Relaxed structures: I4/mmm Ca4Bi2O(001) on Pm-3m Ca3SnO(100)

2 cells of Ca4Bi2O(001) on 2 of Ca3SnO(100), with [010] along [001]; the film is strained by +1.8% and +1.8% in the plane and −0.7% along its normal. The learned potential PET-MAD placed the film on the substrate, for up to three pairs of terminations. DFT then relaxed up to 6 Å on each side of the interface, with the rest of the substrate held and the rest of the film rigid, and the same atoms of each slab alone.

The interface (12 Bi, 54 Ca, 16 O and 10 Sn atoms), relaxed in r2SCAN+rVV10:
92
Lattice="0 4.8088 0 -9.6175 0 0 0 0 61.44" pbc="T T F"
O -2.347 2.407 6.906
Ca -2.869 4.805 6.92
Ca -0.239 2.405 6.955
Sn -0.009 0.001 9.034
Ca -6.953 2.404 9.137
Ca -2.686 2.403 9.191
Sn -4.825 0 9.368
O -7.233 2.403 11.545
Ca -0.005 2.406 11.47
Ca -7.229 0.001 11.557
Ca -2.39 0.001 11.597
O -2.388 2.403 11.622
Ca -4.811 2.406 11.685
Sn -4.809 0 13.982
Sn 0 0 13.982
Ca -7.213 2.404 13.982
Ca -2.404 2.404 13.982
Ca -7.213 0 16.387
Ca -2.404 0 16.387
O -7.213 2.404 16.387
Ca -4.809 2.404 16.387
O -2.404 2.404 16.387
Ca 0 2.404 16.387
Sn -4.809 0 18.791
Sn 0 0 18.791
Ca -7.213 2.404 18.791
Ca -2.404 2.404 18.791
Ca -7.213 0 21.196
Ca -2.404 0 21.196
O -7.213 2.404 21.196
Ca -4.809 2.404 21.196
O -2.404 2.404 21.196
Ca 0 2.404 21.196
Sn -4.809 0 23.6
Sn 0 0 23.6
Ca -7.213 2.404 23.6
Ca -2.404 2.404 23.6
Ca -0.001 2.404 25.901
Ca -7.2 0 25.992
Ca -2.424 0 26
O -7.213 2.404 25.993
O -2.412 2.404 26.018
Ca -4.815 2.404 26.099
Sn -0.022 0 28.222
Ca -7.459 2.404 28.404
Ca -2.157 2.404 28.403
Sn -4.828 4.808 28.479
Ca -4.961 2.403 30.594
Ca -7.686 0 30.654
O -7.136 2.404 30.919
Ca -7.254 2.404 33.121
Ca -2.131 2.405 33.215
Bi -4.684 0 33.301
Bi -9.504 0 33.481
O -2.276 2.404 35.636
Ca -2.296 0 35.729
Ca -4.704 2.404 35.675
Ca -7.072 0 35.751
Ca -9.47 2.404 35.798
O -7.086 2.404 35.798
Bi -9.492 0 38.035
Bi -4.684 0 38.035
Ca -7.088 2.404 38.389
Ca -2.28 2.404 38.389
Ca -9.492 0 41.266
Ca -4.684 0 41.266
Bi -7.088 2.404 41.618
Bi -2.279 2.404 41.618
O -9.492 0 43.913
Ca -7.089 0 43.915
O -4.684 0 43.913
Ca -2.28 0 43.915
Ca -9.491 2.404 43.912
Ca -4.682 2.404 43.912
Bi -7.088 2.405 46.208
Bi -2.279 2.405 46.208
Ca -9.493 0 46.562
Ca -4.684 0 46.562
Ca -7.088 2.404 49.438
Ca -2.279 2.404 49.438
Bi -9.492 0 49.791
Bi -4.684 0 49.791
Ca -7.09 0 52.084
Ca -2.281 0 52.084
Ca -9.495 2.404 52.086
O -7.09 2.402 52.143
Ca -4.686 2.404 52.086
O -2.281 2.402 52.143
Bi -9.498 4.808 54.443
Bi -4.69 4.808 54.443
Ca -7.09 2.404 54.572
Ca -2.282 2.404 54.572

The strained slab of I4/mmm Ca4Bi2O(001) alone (12 Bi, 24 Ca and 6 O atoms), relaxed in r2SCAN+rVV10:
42
Lattice="0 4.8088 0 -9.6175 0 0 0 0 34.56" pbc="T T F"
Ca -7.104 2.405 6.608
Ca -2.297 2.406 6.607
Bi -9.51 0 6.765
Bi -4.7 0 6.766
O -7.105 2.405 9.049
Ca -7.105 0 9.098
Ca -2.295 0.002 9.099
Ca -9.51 2.405 9.098
Ca -4.701 2.405 9.099
O -2.296 2.404 9.05
Bi -9.508 0.001 11.407
Bi -4.699 0.001 11.407
Ca -7.104 2.405 11.761
Ca -2.296 2.405 11.761
Ca -9.508 0 14.637
Ca -4.7 0 14.637
Bi -7.104 2.405 14.99
Bi -2.295 2.405 14.99
O -9.508 0 17.285
Ca -7.105 0 17.287
O -4.7 0 17.285
Ca -2.296 0 17.287
Ca -9.507 2.405 17.284
Ca -4.698 2.405 17.284
Bi -7.104 2.405 19.58
Bi -2.295 2.405 19.58
Ca -9.509 0 19.933
Ca -4.7 0 19.933
Ca -7.104 2.405 22.81
Ca -2.295 2.405 22.81
Bi -9.508 0.001 23.163
Bi -4.699 0.001 23.163
Ca -7.106 0 25.456
Ca -2.297 0 25.456
Ca -9.511 2.405 25.457
O -7.106 2.403 25.514
Ca -4.702 2.405 25.457
O -2.297 2.403 25.514
Bi -9.514 0 27.814
Bi -4.705 0 27.814
Ca -7.106 2.405 27.943
Ca -2.297 2.405 27.943
